Relaxed point defects in MgZn2Te3 (Cc)

Each is one defect in a periodic cell, named by the atoms that it adds and removes. Nearby atoms may have rearranged, and its site needn't be the most stable one. Unless it was free, the lattice is the bulk crystal's, which may come from another functional.

One interstitial Na atom (Mg8NaTe24Zn16, charge +1), relaxed in HSE06:
49
Lattice="-6.297 6.5934 7.1425 -6.297 -6.5934 7.1425 8.8901 6.5934 7.1543" pbc="T T T"
Mg -1.251 -1.099 3.552
Te -2.574 1.17 4.381
Te 1.175 3.228 4.38
Zn 1.266 3.249 6.959
Mg -2.533 1.129 7.125
Zn -2.531 5.482 7.14
Zn 5.08 5.511 7.182
Te -3.812 -1.178 7.924
Te -3.827 3.378 8.049
Te -0.012 5.416 7.986
Te 7.585 5.403 7.964
Te 0.087 1.069 8.055
Te 3.77 3.379 8.07
Na 1.278 3.303 9.819
Zn -7.641 -3.254 10.686
Mg -3.793 -1.1 10.663
Zn -7.531 1.07 10.694
Zn -3.774 3.34 10.693
Zn -3.814 7.685 10.683
Zn 3.82 7.681 10.698
Zn -0.042 0.964 10.78
Zn 3.98 3.324 10.792
Mg -0.118 5.698 10.797
Te -5.039 1.187 11.538
Te -8.757 -1.071 11.639
Te 2.549 1.146 11.55
Te -8.776 3.209 11.648
Te -1.263 3.234 11.612
Te -4.951 5.509 11.633
Te 2.599 5.498 11.621
Te -1.352 7.927 11.604
Te 2.526 9.788 11.636
Te -1.219 -1.141 11.67
Mg -5.015 1.128 14.283
Mg 2.574 1.114 14.313
Zn -8.81 3.257 14.306
Zn -1.212 3.254 14.281
Zn -5 5.478 14.275
Zn 2.566 5.482 14.286
Mg -1.214 7.701 14.34
Zn 2.571 9.843 14.29
Te -2.506 5.4 15.103
Te -9.998 1.077 15.192
Te -2.414 1.09 15.198
Te -6.318 3.384 15.202
Te 1.264 3.373 15.191
Te 1.396 7.666 15.207
Zn -6.227 3.364 17.837
Mg -2.455 5.433 17.848

One interstitial Na atom (Mg8NaTe24Zn16, atomic moments summing to 0.5 μB), relaxed in HSE06:
49
Lattice="-6.297 6.5934 7.1425 -6.297 -6.5934 7.1425 8.8901 6.5934 7.1543" pbc="T T T"
Mg -1.208 -1.131 3.584
Te -2.57 1.124 4.401
Te 1.136 3.126 4.456
Zn 2.04 4.513 6.588
Mg -6.269 -5.458 7.131
Zn -6.297 -1.147 7.148
Zn -2.564 5.454 7.14
Mg -2.48 1.05 7.158
Zn -6.278 3.206 7.152
Zn 5.216 5.513 7.218
Te -3.797 -1.23 7.966
Te 0.096 1.022 8.022
Te -3.795 3.314 8.051
Te -0.085 5.456 8.057
Te 3.987 3.379 8.173
Na 1.322 3.219 9.495
Zn -0.068 0.865 10.637
Zn -7.63 -3.295 10.702
Mg -3.814 -1.223 10.727
Zn -7.517 1.053 10.711
Zn -3.735 3.302 10.701
Zn 3.831 7.633 10.722
Zn -3.805 7.651 10.727
Mg -0.102 5.614 10.837
Zn 3.995 3.284 10.863
Te -5.021 1.142 11.517
Te 2.528 1.128 11.53
Te -8.754 -1.099 11.64
Te -1.225 3.153 11.596
Te 2.6 5.449 11.634
Te -1.33 7.867 11.632
Te -1.201 -1.191 11.71
Te -8.745 3.18 11.703
Te -4.915 5.45 11.673
Te 2.548 9.752 11.656
Mg -4.969 1.04 14.268
Zn -1.198 3.216 14.262
Zn -5.035 5.446 14.333
Zn -8.754 3.221 14.36
Mg -1.208 7.644 14.36
Te -2.506 5.346 15.115
Te 1.416 12.003 15.134
Te -9.986 1.057 15.222
Te -2.37 1.053 15.22
Te -6.265 3.297 15.233
Te 1.268 3.349 15.201
Te 1.414 7.631 15.219
Zn -6.218 3.325 17.866
Mg -2.456 5.419 17.859

One interstitial Na atom (Mg8NaTe24Zn16, charge -1), relaxed in HSE06:
49
Lattice="-6.297 6.5934 7.1425 -6.297 -6.5934 7.1425 8.8901 6.5934 7.1543" pbc="T T T"
Mg -1.196 -1.143 3.593
Te -2.575 1.104 4.417
Te 1.076 3.099 4.529
Zn 2.329 4.901 6.507
Zn -2.591 5.471 7.147
Zn -6.253 -1.165 7.161
Mg -2.498 1.023 7.176
Zn -6.296 3.188 7.163
Zn 5.204 5.513 7.208
Te 0.084 0.98 8.01
Te -3.809 3.307 8.03
Te -3.783 -1.249 8.061
Te -0.167 5.444 8.09
Te 4.074 3.355 8.24
Na 1.355 3.243 9.347
Zn -0.045 0.875 10.62
Zn -7.605 -3.327 10.68
Zn -7.576 1.061 10.704
Zn -3.74 3.323 10.677
Zn 3.831 7.608 10.749
Zn -3.876 7.713 10.709
Mg -0.162 5.623 10.812
Mg -3.849 -1.226 10.887
Zn 4.003 3.303 10.881
Te 2.531 1.141 11.518
Te -5.076 1.201 11.452
Te -8.767 -1.121 11.63
Te -1.235 3.144 11.59
Te 2.562 5.444 11.642
Te -1.372 7.883 11.632
Te -1.144 -1.196 11.685
Te -8.746 3.194 11.749
Te -4.903 5.458 11.674
Te 2.551 9.737 11.665
Mg -4.915 0.885 14.188
Mg 2.599 1.135 14.272
Zn -1.208 3.227 14.254
Zn -5.06 5.39 14.338
Zn -8.727 3.224 14.406
Mg -1.215 7.643 14.353
Te -2.521 5.348 15.116
Te 1.422 11.999 15.141
Te -10.021 1.072 15.209
Te -6.218 3.195 15.207
Te 1.257 3.35 15.184
Te 1.406 7.603 15.208
Te -2.342 1.073 15.251
Zn -6.204 3.294 17.839
Mg -2.468 5.415 17.862
